Relaxed structures from a DFT study of an adatom of F on free-standing monolayer GeS (puckered)

They can include metastable forms and reference structures, such as a clean host or a free molecule. Learned potentials proposed many of the starting structures, and made any amorphous part.

A slab (FGe50S50, charge +1), relaxed in rev-vdW-DF2:
101
Lattice="18.3517 0 0 0 21.881 0 0 0 19" pbc="T T F"
Ge 0.023 21.826 7.639
Ge 14.658 21.825 7.636
Ge 3.667 0.066 7.729
Ge 7.34 0.06 7.728
Ge 11.014 0.066 7.727
Ge 3.713 4.433 7.698
Ge 7.34 4.4 7.695
Ge 10.967 4.433 7.696
Ge 0.076 4.54 7.735
Ge 14.605 4.54 7.733
Ge 7.34 8.749 7.691
Ge 0.009 8.785 7.682
Ge 3.69 8.764 7.675
Ge 10.991 8.764 7.674
Ge 14.673 8.785 7.68
Ge 0.006 13.114 7.667
Ge 3.683 13.121 7.67
Ge 7.34 13.126 7.67
Ge 10.997 13.121 7.669
Ge 14.676 13.114 7.666
Ge 0.005 17.463 7.666
Ge 3.675 17.505 7.688
Ge 7.34 17.54 7.701
Ge 11.006 17.505 7.687
Ge 14.676 17.463 7.666
S 1.829 2.82 7.928
S 9.171 2.756 7.95
S 12.852 2.82 7.925
S 16.516 2.866 7.949
S 1.843 7.124 7.927
S 5.507 7.107 7.946
S 9.174 7.107 7.945
S 12.839 7.124 7.925
S 16.517 7.151 7.94
S 1.848 11.484 7.92
S 5.515 11.481 7.922
S 9.165 11.481 7.921
S 12.833 11.484 7.918
S 16.516 11.475 7.916
S 16.516 15.837 7.916
S 1.849 15.851 7.925
S 5.515 15.894 7.948
S 9.165 15.894 7.948
S 12.832 15.85 7.924
S 16.516 20.229 7.914
S 5.51 2.756 7.951
S 1.832 20.261 7.966
S 5.484 20.31 7.973
S 9.197 20.309 7.973
S 12.849 20.26 7.964
Ge 16.516 1.806 9.922
S 0.009 9.31 10.043
S 3.678 9.306 10.034
S 11.003 9.306 10.032
S 14.672 9.31 10.041
S 0.005 13.655 10.031
S 3.683 13.67 10.035
S 7.341 13.673 10.036
S 10.998 13.67 10.034
S 14.676 13.655 10.029
S 14.683 18.011 10.036
S 18.349 18.012 10.037
S 0.022 0.559 10.073
S 3.632 0.649 10.087
S 7.341 0.587 10.09
S 11.049 0.649 10.085
S 14.658 0.56 10.069
S 3.668 4.938 10.068
S 7.341 4.939 10.062
S 11.013 4.938 10.065
S 0.022 5.01 10.069
S 14.658 5.011 10.067
S 7.34 9.296 10.05
S 3.668 18.06 10.058
S 7.341 18.111 10.064
S 11.014 18.06 10.057
Ge 5.52 2.249 10.322
Ge 9.162 2.249 10.321
Ge 1.885 2.373 10.291
Ge 12.795 2.373 10.287
Ge 1.857 6.636 10.303
Ge 5.514 6.584 10.312
Ge 9.167 6.584 10.311
Ge 12.823 6.636 10.301
Ge 16.516 6.647 10.307
Ge 5.512 10.944 10.287
Ge 9.169 10.944 10.286
Ge 1.849 10.952 10.286
Ge 12.832 10.952 10.284
Ge 16.516 10.951 10.283
Ge 1.841 15.293 10.289
Ge 5.511 15.307 10.306
Ge 9.17 15.307 10.306
Ge 12.84 15.293 10.287
Ge 16.516 15.284 10.284
Ge 1.83 19.642 10.324
Ge 12.851 19.642 10.322
Ge 16.516 19.622 10.291
Ge 5.497 19.729 10.327
Ge 9.185 19.729 10.326
F 16.514 2.798 11.364

A slab (FGe50S50, net moment 1 μB), relaxed in rev-vdW-DF2:
101
Lattice="18.3517 0 0 0 21.881 0 0 0 19" pbc="T T F"
Ge 3.679 4.359 7.238
Ge 18.343 4.359 7.238
S 1.836 2.795 7.305
Ge 7.34 4.354 7.374
Ge 11.011 4.381 7.404
Ge 14.682 4.354 7.373
Ge 0.008 8.747 7.42
Ge 3.663 8.747 7.42
Ge 7.327 8.766 7.445
Ge 11.011 8.768 7.439
Ge 14.696 8.766 7.444
Ge 7.34 0.011 7.46
Ge 14.682 0.012 7.46
Ge 0.018 0.053 7.484
Ge 3.653 0.054 7.486
Ge 0 13.149 7.48
Ge 3.671 13.149 7.48
Ge 7.341 13.142 7.488
Ge 11.011 13.137 7.498
Ge 14.681 13.141 7.488
Ge -0.001 17.522 7.498
Ge 3.671 17.523 7.499
Ge 7.335 17.529 7.507
Ge 11.011 17.534 7.512
Ge 14.687 17.528 7.506
Ge 11.011 21.866 7.453
S 5.51 2.703 7.592
S 16.512 2.703 7.591
S 1.835 7.096 7.647
S 9.169 7.126 7.645
S 12.853 7.126 7.645
S 9.183 2.735 7.651
S 12.839 2.735 7.65
S 5.498 7.118 7.655
S 16.524 7.117 7.655
S 1.835 11.511 7.7
S 5.505 11.504 7.707
S 9.176 11.494 7.72
S 12.846 11.494 7.72
S 16.517 11.504 7.706
S 1.835 15.884 7.738
S 5.505 15.882 7.742
S 9.171 15.892 7.744
S 12.851 15.892 7.744
S 16.518 15.881 7.742
S 9.17 20.236 7.721
S 12.852 20.236 7.721
S 1.835 20.276 7.721
S 5.483 20.285 7.729
S 16.539 20.285 7.729
S 0.038 4.807 9.633
S 3.633 4.807 9.634
S 7.327 4.91 9.735
S 14.695 4.91 9.734
S 7.34 0.591 9.808
S 11.011 0.569 9.8
S 14.682 0.592 9.807
S 11.011 4.943 9.76
S 0.009 9.284 9.781
S 3.662 9.284 9.781
S 7.329 9.278 9.811
S 11.011 9.273 9.809
S 14.694 9.278 9.811
S 0.001 13.679 9.843
S 3.669 13.679 9.843
S 7.34 13.678 9.848
S 14.682 13.677 9.848
S 0.001 0.613 9.859
S 3.67 0.613 9.861
S 11.011 13.686 9.856
S 0.003 18.08 9.855
S 3.668 18.081 9.855
S 7.329 18.086 9.863
S 11.011 18.079 9.87
S 14.693 18.086 9.863
Ge 1.835 2.199 9.965
Ge 9.183 2.217 10.022
Ge 12.84 2.218 10.022
Ge 5.52 2.271 9.984
Ge 16.503 2.272 9.984
Ge 1.835 6.443 9.984
Ge 5.453 6.485 9.991
Ge 16.569 6.485 9.99
Ge 9.161 6.568 9.996
Ge 12.861 6.568 9.996
Ge 1.835 10.922 10.049
Ge 5.49 10.919 10.057
Ge 9.169 10.912 10.07
Ge 12.853 10.912 10.07
Ge 16.532 10.919 10.056
Ge 1.835 15.318 10.093
Ge 5.503 15.317 10.096
Ge 9.172 15.323 10.097
Ge 12.85 15.323 10.097
Ge 16.519 15.316 10.096
Ge 1.835 19.723 10.082
Ge 5.496 19.727 10.089
Ge 9.173 19.724 10.086
Ge 12.849 19.725 10.085
Ge 16.526 19.726 10.09
F 1.834 2.419 11.762

A slab (FGe50S50, charge -1), relaxed in rev-vdW-DF2:
101
Lattice="18.3517 0 0 0 21.881 0 0 0 19" pbc="T T F"
Ge 0.06 4.253 7.006
Ge 3.61 4.253 7.005
Ge 0.012 8.72 7.043
Ge 3.658 8.72 7.042
S 1.835 2.668 7.108
Ge 7.294 4.31 7.083
Ge 14.728 4.31 7.084
Ge 11.011 4.365 7.085
Ge 7.32 8.742 7.057
Ge 11.011 8.731 7.053
Ge 14.702 8.742 7.058
Ge 7.332 13.145 7.064
Ge 11.011 13.148 7.065
Ge 14.69 13.145 7.064
Ge 0.006 13.154 7.068
Ge 3.664 13.155 7.068
Ge 7.338 17.535 7.096
Ge 11.011 17.504 7.086
Ge 14.684 17.535 7.097
Ge 0 17.573 7.128
Ge 3.67 17.573 7.128
Ge 7.341 21.871 7.12
Ge 11.011 21.856 7.107
Ge 14.681 21.871 7.121
Ge 0.033 0.095 7.22
Ge 3.637 0.097 7.221
S 5.497 2.643 7.34
S 16.525 2.643 7.341
S 9.178 2.725 7.33
S 12.845 2.725 7.331
S 1.835 7.079 7.273
S 5.5 7.108 7.29
S 9.164 7.102 7.289
S 12.858 7.102 7.289
S 16.522 7.108 7.291
S 1.835 11.514 7.29
S 5.494 11.508 7.285
S 9.171 11.505 7.284
S 12.851 11.505 7.284
S 16.528 11.508 7.286
S 1.835 15.924 7.331
S 5.494 15.903 7.317
S 9.17 15.865 7.293
S 12.852 15.865 7.293
S 16.528 15.903 7.318
S 9.188 20.218 7.346
S 12.834 20.218 7.347
S 5.512 20.263 7.349
S 1.835 20.287 7.374
S 16.509 20.262 7.351
S 0.014 4.87 9.397
S 3.657 4.869 9.396
S 7.323 4.91 9.425
S 11.011 4.939 9.432
S 14.7 4.91 9.426
S 0.008 9.301 9.399
S 3.662 9.301 9.398
S 7.334 9.311 9.409
S 11.011 9.303 9.402
S 14.688 9.311 9.409
S 0.005 13.698 9.424
S 3.665 13.698 9.424
S 7.331 13.684 9.418
S 11.011 13.682 9.419
S 14.691 13.684 9.419
S 7.37 0.532 9.48
S 11.011 0.544 9.459
S 14.652 0.532 9.481
S 7.353 18.035 9.451
S 11.011 18.006 9.45
S 14.669 18.034 9.452
S 3.678 18.088 9.485
S 18.344 18.087 9.485
S 18.301 0.449 9.592
S 3.72 0.45 9.593
Ge 1.835 6.487 9.642
Ge 5.449 6.514 9.648
Ge 16.573 6.515 9.649
Ge 9.15 6.558 9.645
Ge 12.872 6.558 9.646
Ge 1.835 10.935 9.642
Ge 5.489 10.94 9.638
Ge 9.171 10.944 9.636
Ge 12.851 10.944 9.636
Ge 16.533 10.94 9.638
Ge 9.171 15.325 9.647
Ge 12.85 15.325 9.647
Ge 5.494 2.146 9.716
Ge 16.529 2.146 9.716
Ge 9.18 2.182 9.69
Ge 12.842 2.182 9.691
Ge 1.835 15.342 9.673
Ge 5.503 15.334 9.665
Ge 16.519 15.334 9.665
Ge 1.835 19.747 9.725
Ge 5.52 19.723 9.704
Ge 9.184 19.658 9.695
Ge 12.838 19.658 9.695
Ge 16.503 19.722 9.705
Ge 1.835 1.995 10.303
F 1.835 1.301 11.995
